Relaxed structures from a DFT study of gaseous InMe2(OPh); name: dimethyl(phenoxo)indium

They can include metastable forms and fragments. An ion may have rearranged or come apart. Learned potentials proposed many of the starting structures.

The neutral form of InMe2(OPh) (8 C, 11 H, 1 In and 1 O atoms, singlet), relaxed in ωB97X-D3(BJ):
21
pbc="F F F"
In 2.125 -0.332 -0.149
C 1.7 1.255 -1.493
H 0.792 1.774 -1.154
H 1.51 0.854 -2.5
H 2.536 1.967 -1.557
C 3.698 -1.573 0.544
H 3.666 -1.603 1.643
H 3.538 -2.598 0.175
H 4.689 -1.229 0.216
C -1.288 -0.424 -0.679
C -2.559 0.089 -0.943
C -3.324 0.65 0.081
C -2.799 0.69 1.376
C -1.529 0.184 1.647
C -0.75 -0.38 0.62
O 0.472 -0.875 0.899
H -0.699 -0.879 -1.483
H -2.957 0.043 -1.962
H -4.321 1.05 -0.127
H -3.388 1.125 2.189
H -1.113 0.213 2.657

The cation of InMe2(OPh) (8 C, 11 H, 1 In and 1 O atoms, charge +1, doublet), relaxed in ωB97X-D3(BJ):
21
pbc="F F F"
In 0.88 -2.228 -0.639
C 0.565 -2.643 1.393
H 0.527 -3.727 1.565
H 1.39 -2.227 1.991
H -0.381 -2.188 1.72
C 1.54 -2.453 -2.609
H 2.098 -3.389 -2.745
H 0.665 -2.447 -3.275
H 2.185 -1.601 -2.872
C -1.527 1.616 -0.71
C -1.816 2.769 -0.021
C -1.095 3.091 1.152
C -0.069 2.24 1.637
C 0.239 1.083 0.968
C -0.483 0.726 -0.236
O -0.23 -0.331 -0.888
H -2.058 1.331 -1.622
H -2.601 3.441 -0.376
H -1.331 4.011 1.695
H 0.473 2.513 2.546
H 1.026 0.413 1.326

The anion of InMe2(OPh) (8 C, 11 H, 1 In and 1 O atoms, charge -1, doublet), relaxed in ωB97X-D3(BJ):
21
pbc="F F F"
In -0.912 1.798 1.196
C 0.324 3.55 1.706
H 0.983 3.786 0.851
H 0.956 3.342 2.584
H -0.299 4.435 1.925
C -1.917 1.932 -0.77
H -2.781 1.254 -0.857
H -1.187 1.664 -1.554
H -2.265 2.964 -0.951
C 1.814 -1.497 -0.043
C 1.771 -2.76 -0.627
C 0.55 -3.369 -0.949
C -0.63 -2.67 -0.666
C -0.602 -1.405 -0.081
C 0.626 -0.77 0.251
O 0.704 0.415 0.799
H 2.769 -1.025 0.207
H 2.711 -3.285 -0.836
H 0.52 -4.361 -1.409
H -1.599 -3.121 -0.908
H -1.536 -0.877 0.132

The neutral form of InMe(OPh) (7 C, 8 H, 1 In and 1 O atoms, doublet), relaxed in ωB97X-D3(BJ):
17
pbc="F F F"
In -1.479 1.404 -1.712
C -0.837 3.011 -3.047
H 0.154 2.729 -3.431
H -1.551 3.156 -3.869
H -0.758 3.929 -2.445
C -0.433 -1.393 0.103
C -0.299 -2.412 1.047
C 0.506 -2.235 2.174
C 1.176 -1.02 2.344
C 1.044 0.005 1.409
C 0.233 -0.167 0.273
O 0.138 0.836 -0.624
H -1.055 -1.543 -0.786
H -0.828 -3.358 0.895
H 0.611 -3.035 2.911
H 1.813 -0.867 3.221
H 1.565 0.958 1.536

The cation of InMe(OPh) (7 C, 8 H, 1 In and 1 O atoms, charge +1, singlet), relaxed in ωB97X-D3(BJ):
17
pbc="F F F"
In -0.745 0.589 -1.952
C -2.748 0.594 -2.486
H -3.011 -0.414 -2.833
H -3.333 0.863 -1.596
H -2.895 1.332 -3.287
C 0.443 -0.952 -0.004
C 0.328 -1.425 1.314
C 0.945 -0.73 2.348
C 1.678 0.434 2.068
C 1.777 0.932 0.771
C 1.146 0.239 -0.264
O 1.14 0.761 -1.558
H 0.116 -1.592 -0.841
H -0.211 -2.354 1.513
H 0.873 -1.097 3.374
H 2.17 0.97 2.884
H 2.326 1.85 0.548

The anion of InMe(OPh) (7 C, 8 H, 1 In and 1 O atoms, charge -1, singlet), relaxed in ωB97X-D3(BJ):
17
pbc="F F F"
In -2.301 1.042 -1.499
C -1.45 2.561 -2.938
H -0.688 2.079 -3.579
H -2.215 3.022 -3.591
H -0.94 3.363 -2.372
C -0.26 -1.424 0.192
C 0.221 -2.346 1.12
C 1.127 -1.968 2.119
C 1.538 -0.629 2.166
C 1.061 0.304 1.249
C 0.143 -0.059 0.223
O -0.277 0.826 -0.642
H -0.969 -1.732 -0.582
H -0.12 -3.386 1.061
H 1.503 -2.698 2.843
H 2.246 -0.305 2.939
H 1.383 1.35 1.291
